Relaxed crystal structures

NaCuSiS3 (P21), relaxed in r2SCAN+rVV10:
{"group": "P2_1", "cell": {"a": 6.843, "b": 5.995, "c": 6.867, "beta": 121.24}, "sites": [["Na", "2a", 0.335, 0, 0.5261], ["Cu", "2a", 0.6916, 0.064, 0.1832], ["Si", "2a", -0.0169, 0.5339, 0.1511], ["S", "2a", 0.9494, 0.901, 0.1061], ["S", "2a", 0.2641, 0.4664, 0.4743], ["S", "2a", 0.6656, 0.4259, 0.0863]]}

NaCuSiS3 (Cc), relaxed in r2SCAN+rVV10:
{"group": "Cc", "cell": {"a": 6.436, "b": 12.362, "c": 6.002, "beta": 97.84}, "sites": [["Si", "4a", 0.375, 0.0831, 0.125], ["Na", "4a", 0.4047, 0.4013, 0.0947], ["Cu", "4a", 0.4072, 0.2398, 0.6594], ["S", "4a", 0.0542, 0.1038, 0.0481], ["S", "4a", 0.9724, 0.4265, 0.99], ["S", "4a", 0.06, 0.2927, 0.5202]]}

CuMg2GaS4 (Pc), relaxed in r2SCAN+rVV10:
{"group": "Pn", "cell": {"a": 7.721, "b": 6.696, "c": 6.318, "beta": 90}, "sites": [["Mg", "2a", 0.25, 0.3358, 0], ["Cu", "2a", 0.7462, 0.3305, 0.0056], ["Mg", "2a", -0.0046, 0.8422, -0.0011], ["Ga", "2a", -0.0021, 0.1697, 0.5015], ["S", "2a", 0.0072, 0.8466, 0.3865], ["S", "2a", 0.9884, 0.1817, 0.8625], ["S", "2a", 0.2363, 0.3414, 0.3874], ["S", "2a", 0.7575, 0.3234, 0.3684]]}

CuMg2BSe4 (Pc), relaxed in r2SCAN+rVV10:
{"group": "Pn", "cell": {"a": 7.812, "b": 6.744, "c": 6.412, "beta": 89.88}, "sites": [["Mg", "2a", 0.25, 0.3282, 0], ["Cu", "2a", 0.7386, 0.3204, 0.0067], ["Mg", "2a", -0.0106, 0.854, -0.0058], ["B", "2a", -0.0067, 0.1782, 0.4986], ["Se", "2a", 0.0046, 0.8871, 0.3951], ["Se", "2a", 0.9841, 0.1947, 0.8225], ["Se", "2a", 0.2089, 0.3352, 0.3981], ["Se", "2a", 0.7758, 0.3135, 0.3776]]}

CuMg2GaS4 (I-4), relaxed in r2SCAN+rVV10:
{"group": "I-4", "cell": {"a": 5.47, "c": 10.896}, "sites": [["Mg", "2a", 0, 0, 0], ["Mg", "2c", 0, 0.5, 0.25], ["Cu", "2d", 0, 0.5, 0.75], ["Ga", "2b", 0, 0, 0.5], ["S", "8g", 0.2719, 0.2529, 0.1248]]}
